Relaxed structures from a DFT study of Mo(CO)2 adsorbed on Mo(110) precovered with 11.4 O per nm²

They can include metastable forms and reference structures, such as a clean host or a free molecule. Learned potentials proposed many of the starting structures, and made any amorphous part.

A slab (C2Mo101O22), relaxed in rev-vdW-DF2 with the first 50 atoms held:
125
Lattice="13.6343 0 0 -4.5448 12.8545 0 0 0 22.5" pbc="T T F"
Mo 0 0 6
Mo 2.727 0 6
Mo 5.454 0 6
Mo 8.181 0 6
Mo 10.907 0 6
Mo -0.909 2.571 6
Mo 1.818 2.571 6
Mo 4.545 2.571 6
Mo 7.272 2.571 6
Mo 9.998 2.571 6
Mo -1.818 5.142 6
Mo 0.909 5.142 6
Mo 3.636 5.142 6
Mo 6.363 5.142 6
Mo 9.089 5.142 6
Mo -2.727 7.713 6
Mo 0 7.713 6
Mo 2.727 7.713 6
Mo 5.454 7.713 6
Mo 8.181 7.713 6
Mo -3.636 10.284 6
Mo -0.909 10.284 6
Mo 1.818 10.284 6
Mo 4.545 10.284 6
Mo 7.272 10.284 6
Mo 0.909 1.286 8.226
Mo 3.636 1.286 8.226
Mo 6.363 1.286 8.226
Mo 9.089 1.286 8.226
Mo 11.816 1.286 8.226
Mo 0 3.856 8.226
Mo 2.727 3.856 8.226
Mo 5.454 3.856 8.226
Mo 8.181 3.856 8.226
Mo 10.907 3.856 8.226
Mo -0.909 6.427 8.226
Mo 1.818 6.427 8.226
Mo 4.545 6.427 8.226
Mo 7.272 6.427 8.226
Mo 9.999 6.427 8.226
Mo -1.818 8.998 8.226
Mo 0.909 8.998 8.226
Mo 3.636 8.998 8.226
Mo 6.363 8.998 8.226
Mo 9.089 8.998 8.226
Mo -2.727 11.569 8.226
Mo 0 11.569 8.226
Mo 2.727 11.569 8.226
Mo 5.454 11.569 8.226
Mo 8.181 11.569 8.226
Mo 7.293 2.512 10.42
Mo 10.031 2.473 10.439
Mo 1.802 2.621 10.444
Mo 4.524 2.591 10.402
Mo 9.11 5.048 10.439
Mo 6.388 5.131 10.415
Mo 3.66 5.158 10.446
Mo 1.836 10.298 10.444
Mo 5.441 0.021 10.484
Mo 2.698 0.063 10.452
Mo -0.879 2.517 10.454
Mo -1.77 5.093 10.491
Mo 0.902 5.191 10.471
Mo 8.21 7.638 10.457
Mo -2.684 7.688 10.494
Mo -0.013 7.746 10.522
Mo 2.739 7.728 10.46
Mo 5.468 7.689 10.471
Mo 7.302 10.204 10.463
Mo -3.623 10.271 10.453
Mo -0.926 10.346 10.5
Mo 4.563 10.255 10.467
Mo -4.51 12.833 10.465
Mo 3.657 12.812 10.451
Mo 6.396 12.768 10.471
Mo 6.386 1.348 12.585
Mo 11.064 3.437 12.648
Mo 8.333 3.721 12.647
Mo 5.633 3.841 12.553
Mo 2.768 3.922 12.593
Mo 10.106 6.027 12.64
Mo -0.03 11.703 12.631
Mo 11.947 0.889 12.684
Mo 9.139 1.154 12.726
Mo 3.711 1.445 12.7
Mo 0.838 1.713 12.734
Mo 7.351 6.246 12.744
Mo 4.668 6.393 12.734
Mo 1.943 6.541 12.694
Mo 9.157 8.585 12.666
Mo 6.45 8.833 12.742
Mo 3.729 8.98 12.718
Mo 0.979 9.125 12.668
Mo 8.288 11.213 12.665
Mo 5.542 11.416 12.73
Mo 2.751 11.585 12.705
Mo -2.751 11.918 12.704
Mo -0.06 4.255 12.809
Mo -1.943 9.371 12.81
Mo -1.041 6.831 12.957
O -0.887 2.612 13.687
O 11.681 5.133 13.716
O 10.798 7.654 13.727
O -3.584 10.26 13.658
O -4.538 12.841 13.678
O 10.486 0.198 13.907
O 7.601 0.422 13.861
O 9.579 2.771 13.886
O 8.682 5.274 13.896
O 3.217 5.463 13.95
O 0.461 5.856 13.885
O 7.772 7.855 13.94
O 5.008 7.996 13.939
O 2.257 8.17 13.884
O -0.517 8.537 13.903
O 6.874 10.45 13.922
O 4.056 10.625 13.897
O 1.23 10.808 13.859
O -1.265 12.701 13.88
O 5.845 5.266 14.022
Mo 4.247 3.682 14.716
C 2.65 2.586 14.766
O 1.619 1.963 14.931
C 5.148 2.09 15.575
O 5.577 1.202 16.175

A slab (C2Mo101O22), relaxed in rev-vdW-DF2 with the first 50 atoms held:
125
Lattice="13.6343 0 0 -4.5448 12.8545 0 0 0 22.5" pbc="T T F"
Mo 0 0 6
Mo 2.727 0 6
Mo 5.454 0 6
Mo 8.181 0 6
Mo 10.907 0 6
Mo -0.909 2.571 6
Mo 1.818 2.571 6
Mo 4.545 2.571 6
Mo 7.272 2.571 6
Mo 9.998 2.571 6
Mo -1.818 5.142 6
Mo 0.909 5.142 6
Mo 3.636 5.142 6
Mo 6.363 5.142 6
Mo 9.089 5.142 6
Mo -2.727 7.713 6
Mo 0 7.713 6
Mo 2.727 7.713 6
Mo 5.454 7.713 6
Mo 8.181 7.713 6
Mo -3.636 10.284 6
Mo -0.909 10.284 6
Mo 1.818 10.284 6
Mo 4.545 10.284 6
Mo 7.272 10.284 6
Mo 0.909 1.286 8.226
Mo 3.636 1.286 8.226
Mo 6.363 1.286 8.226
Mo 9.089 1.286 8.226
Mo 11.816 1.286 8.226
Mo 0 3.856 8.226
Mo 2.727 3.856 8.226
Mo 5.454 3.856 8.226
Mo 8.181 3.856 8.226
Mo 10.907 3.856 8.226
Mo -0.909 6.427 8.226
Mo 1.818 6.427 8.226
Mo 4.545 6.427 8.226
Mo 7.272 6.427 8.226
Mo 9.999 6.427 8.226
Mo -1.818 8.998 8.226
Mo 0.909 8.998 8.226
Mo 3.636 8.998 8.226
Mo 6.363 8.998 8.226
Mo 9.089 8.998 8.226
Mo -2.727 11.569 8.226
Mo 0 11.569 8.226
Mo 2.727 11.569 8.226
Mo 5.454 11.569 8.226
Mo 8.181 11.569 8.226
Mo -0.876 2.52 10.443
Mo 7.298 2.523 10.414
Mo 10.039 2.474 10.442
Mo 1.797 2.622 10.448
Mo 4.53 2.585 10.446
Mo 6.388 5.119 10.419
Mo 3.656 5.153 10.446
Mo 8.213 7.628 10.447
Mo -2.701 7.653 10.444
Mo 2.734 7.732 10.446
Mo 7.31 10.199 10.447
Mo 5.452 0.036 10.466
Mo 2.708 0.051 10.498
Mo 9.117 5.043 10.455
Mo -1.762 5.096 10.495
Mo 0.901 5.187 10.464
Mo 5.476 7.688 10.454
Mo -0.018 7.757 10.494
Mo -3.583 10.254 10.487
Mo -0.928 10.326 10.465
Mo 1.82 10.3 10.476
Mo 4.563 10.251 10.465
Mo -4.503 12.828 10.456
Mo 3.65 12.821 10.459
Mo 6.398 12.769 10.462
Mo 8.328 3.693 12.648
Mo 5.651 3.815 12.607
Mo 2.768 3.989 12.603
Mo 10.126 6.022 12.645
Mo 8.271 11.156 12.646
Mo 11.947 0.891 12.657
Mo 9.153 1.133 12.723
Mo 6.399 1.28 12.671
Mo 0.876 1.647 12.709
Mo 11.084 3.435 12.659
Mo 7.374 6.234 12.725
Mo 4.684 6.414 12.697
Mo 1.934 6.581 12.671
Mo 9.201 8.57 12.665
Mo 6.477 8.814 12.72
Mo 3.749 8.964 12.709
Mo 0.961 9.135 12.656
Mo 5.548 11.405 12.727
Mo 2.816 11.552 12.71
Mo 0.051 11.721 12.669
Mo 3.629 1.472 12.752
Mo -0.019 4.231 12.8
Mo -0.99 6.819 12.849
Mo -1.859 9.373 12.812
Mo -2.839 11.925 12.809
O -0.823 2.587 13.684
O 11.676 5.113 13.712
O -2.629 7.711 13.681
O 9.851 10.218 13.695
O -4.487 12.822 13.661
O 0.454 5.877 13.845
O 10.52 0.179 13.899
O 7.677 0.365 13.9
O 4.947 0.478 13.876
O 9.597 2.752 13.88
O 8.7 5.26 13.887
O 3.209 5.543 13.949
O 7.802 7.843 13.916
O 5.027 8.005 13.929
O 2.229 8.197 13.874
O 6.873 10.433 13.914
O 4.095 10.592 13.913
O 1.316 10.719 13.856
O -1.409 11.016 13.866
O 5.875 5.35 14.009
O 2.212 1.579 14.705
C 2.966 2.562 14.788
Mo 4.315 3.91 14.763
C 5.483 2.551 15.722
O 6.101 1.82 16.358

A slab (C2Mo101O22), relaxed in rev-vdW-DF2 with the first 50 atoms held:
125
Lattice="13.6343 0 0 -4.5448 12.8545 0 0 0 22.5" pbc="T T F"
Mo 0 0 6
Mo 2.727 0 6
Mo 5.454 0 6
Mo 8.181 0 6
Mo 10.907 0 6
Mo -0.909 2.571 6
Mo 1.818 2.571 6
Mo 4.545 2.571 6
Mo 7.272 2.571 6
Mo 9.998 2.571 6
Mo -1.818 5.142 6
Mo 0.909 5.142 6
Mo 3.636 5.142 6
Mo 6.363 5.142 6
Mo 9.089 5.142 6
Mo -2.727 7.713 6
Mo 0 7.713 6
Mo 2.727 7.713 6
Mo 5.454 7.713 6
Mo 8.181 7.713 6
Mo -3.636 10.284 6
Mo -0.909 10.284 6
Mo 1.818 10.284 6
Mo 4.545 10.284 6
Mo 7.272 10.284 6
Mo 0.909 1.286 8.226
Mo 3.636 1.286 8.226
Mo 6.363 1.286 8.226
Mo 9.089 1.286 8.226
Mo 11.816 1.286 8.226
Mo 0 3.856 8.226
Mo 2.727 3.856 8.226
Mo 5.454 3.856 8.226
Mo 8.181 3.856 8.226
Mo 10.907 3.856 8.226
Mo -0.909 6.427 8.226
Mo 1.818 6.427 8.226
Mo 4.545 6.427 8.226
Mo 7.272 6.427 8.226
Mo 9.999 6.427 8.226
Mo -1.818 8.998 8.226
Mo 0.909 8.998 8.226
Mo 3.636 8.998 8.226
Mo 6.363 8.998 8.226
Mo 9.089 8.998 8.226
Mo -2.727 11.569 8.226
Mo 0 11.569 8.226
Mo 2.727 11.569 8.226
Mo 5.454 11.569 8.226
Mo 8.181 11.569 8.226
Mo 2.74 0.007 10.441
Mo 5.466 0.019 10.438
Mo 10.007 2.513 10.435
Mo 1.82 2.582 10.44
Mo -1.799 5.123 10.423
Mo -2.679 7.668 10.438
Mo 0.004 7.731 10.434
Mo -0.887 10.306 10.422
Mo 7.27 2.55 10.463
Mo -0.872 2.552 10.492
Mo 4.537 2.578 10.477
Mo 3.63 5.147 10.469
Mo 6.373 5.116 10.471
Mo 9.113 5.074 10.453
Mo 0.883 5.157 10.491
Mo 2.732 7.711 10.47
Mo 5.486 7.683 10.472
Mo 8.24 7.654 10.476
Mo 7.328 10.229 10.472
Mo -3.575 10.258 10.495
Mo 1.841 10.292 10.451
Mo 4.576 10.257 10.462
Mo -4.492 12.821 10.462
Mo 3.649 12.832 10.459
Mo 6.401 12.806 10.458
Mo 11.879 1.06 12.646
Mo 0.071 11.696 12.609
Mo 9.146 1.132 12.701
Mo 0.984 1.238 12.678
Mo 3.675 1.328 12.654
Mo 6.436 1.26 12.719
Mo 10.903 3.51 12.674
Mo 8.232 3.704 12.714
Mo 5.507 3.831 12.724
Mo -0.087 3.947 12.68
Mo 2.709 3.944 12.705
Mo 10.119 6.074 12.652
Mo 7.405 6.304 12.724
Mo 4.644 6.402 12.708
Mo 1.85 6.557 12.666
Mo 9.285 8.745 12.681
Mo 6.515 8.882 12.718
Mo 3.768 8.991 12.704
Mo -1.646 9.124 12.679
Mo 0.987 9.121 12.655
Mo 5.571 11.436 12.714
Mo 8.315 11.378 12.698
Mo 2.857 11.557 12.707
Mo -0.845 6.646 12.751
Mo -2.586 11.525 12.773
O -1.613 4.921 13.653
O 10.84 7.685 13.682
O 13.257 0.235 13.839
O 4.016 2.943 13.849
O 1.205 2.964 13.776
O 9.662 10.445 13.83
O 10.506 0.237 13.877
O 7.732 0.313 13.927
O 4.945 0.404 13.897
O 9.57 2.752 13.919
O 6.802 2.881 13.925
O 8.718 5.333 13.899
O 5.943 5.469 13.897
O 3.116 5.588 13.858
O 7.857 7.932 13.89
O 5.063 8.04 13.89
O 2.27 8.151 13.856
O 6.904 10.511 13.897
O 4.136 10.611 13.916
O 1.345 10.762 13.955
C -0.434 8.386 14.772
O -0.376 7.179 14.93
Mo -0.484 10.29 14.853
C -2.204 10.038 15.883
O -3.137 9.838 16.527

A slab (C2Mo101O22), relaxed in rev-vdW-DF2 with the first 50 atoms held:
125
Lattice="13.6343 0 0 -4.5448 12.8545 0 0 0 22.5" pbc="T T F"
Mo 0 0 6
Mo 2.727 0 6
Mo 5.454 0 6
Mo 8.181 0 6
Mo 10.907 0 6
Mo -0.909 2.571 6
Mo 1.818 2.571 6
Mo 4.545 2.571 6
Mo 7.272 2.571 6
Mo 9.998 2.571 6
Mo -1.818 5.142 6
Mo 0.909 5.142 6
Mo 3.636 5.142 6
Mo 6.363 5.142 6
Mo 9.089 5.142 6
Mo -2.727 7.713 6
Mo 0 7.713 6
Mo 2.727 7.713 6
Mo 5.454 7.713 6
Mo 8.181 7.713 6
Mo -3.636 10.284 6
Mo -0.909 10.284 6
Mo 1.818 10.284 6
Mo 4.545 10.284 6
Mo 7.272 10.284 6
Mo 0.909 1.286 8.226
Mo 3.636 1.286 8.226
Mo 6.363 1.286 8.226
Mo 9.089 1.286 8.226
Mo 11.816 1.286 8.226
Mo 0 3.856 8.226
Mo 2.727 3.856 8.226
Mo 5.454 3.856 8.226
Mo 8.181 3.856 8.226
Mo 10.907 3.856 8.226
Mo -0.909 6.427 8.226
Mo 1.818 6.427 8.226
Mo 4.545 6.427 8.226
Mo 7.272 6.427 8.226
Mo 9.999 6.427 8.226
Mo -1.818 8.998 8.226
Mo 0.909 8.998 8.226
Mo 3.636 8.998 8.226
Mo 6.363 8.998 8.226
Mo 9.089 8.998 8.226
Mo -2.727 11.569 8.226
Mo 0 11.569 8.226
Mo 2.727 11.569 8.226
Mo 5.454 11.569 8.226
Mo 8.181 11.569 8.226
Mo 5.468 0.022 10.438
Mo -0.877 2.51 10.444
Mo 7.302 2.513 10.416
Mo 10.038 2.478 10.441
Mo 1.789 2.619 10.438
Mo 4.521 2.573 10.424
Mo 9.112 5.049 10.438
Mo 6.388 5.124 10.409
Mo 3.663 5.154 10.443
Mo 8.209 7.63 10.445
Mo -4.519 12.828 10.45
Mo 3.66 12.82 10.447
Mo 2.696 0.056 10.469
Mo -1.769 5.093 10.482
Mo 0.903 5.186 10.463
Mo -2.684 7.674 10.485
Mo -0.008 7.749 10.522
Mo 2.739 7.731 10.462
Mo 5.467 7.686 10.468
Mo 7.3 10.197 10.45
Mo -3.59 10.255 10.495
Mo -0.926 10.336 10.53
Mo 1.829 10.311 10.458
Mo 4.558 10.256 10.465
Mo 6.392 12.769 10.465
Mo 6.398 1.332 12.584
Mo 3.733 1.447 12.598
Mo 11.075 3.451 12.646
Mo 8.347 3.731 12.649
Mo 5.659 3.84 12.551
Mo 2.776 3.938 12.589
Mo 10.123 6.042 12.625
Mo -0.003 11.736 12.638
Mo 11.948 0.905 12.657
Mo 9.141 1.161 12.724
Mo 7.36 6.245 12.735
Mo 4.678 6.387 12.735
Mo 1.957 6.525 12.691
Mo 9.157 8.587 12.657
Mo 6.445 8.826 12.733
Mo 3.728 8.973 12.719
Mo 0.997 9.127 12.687
Mo 8.251 11.18 12.651
Mo 5.521 11.418 12.723
Mo 2.752 11.593 12.711
Mo 0.888 1.693 12.77
Mo -0.053 4.284 12.794
Mo -2.879 11.998 12.797
Mo -1.029 6.865 12.948
Mo -1.974 9.433 12.986
O -0.857 2.627 13.665
O 11.694 5.155 13.702
O 10.823 7.695 13.732
O 9.87 10.241 13.712
O -4.54 12.842 13.686
O 10.499 0.204 13.887
O 7.614 0.418 13.87
O 9.597 2.775 13.884
O 8.696 5.286 13.891
O 0.467 5.87 13.878
O 7.768 7.855 13.93
O 5.008 7.992 13.939
O 2.264 8.155 13.889
O -0.483 8.526 13.947
O 6.845 10.45 13.916
O 4.054 10.616 13.9
O 1.265 10.808 13.861
O -1.448 11.184 13.903
O 5.86 5.265 14.019
O 3.238 5.446 13.957
C 2.68 2.531 14.689
Mo 4.273 3.639 14.688
O 1.641 1.931 14.926
C 5.159 2.039 15.55
O 5.575 1.155 16.165
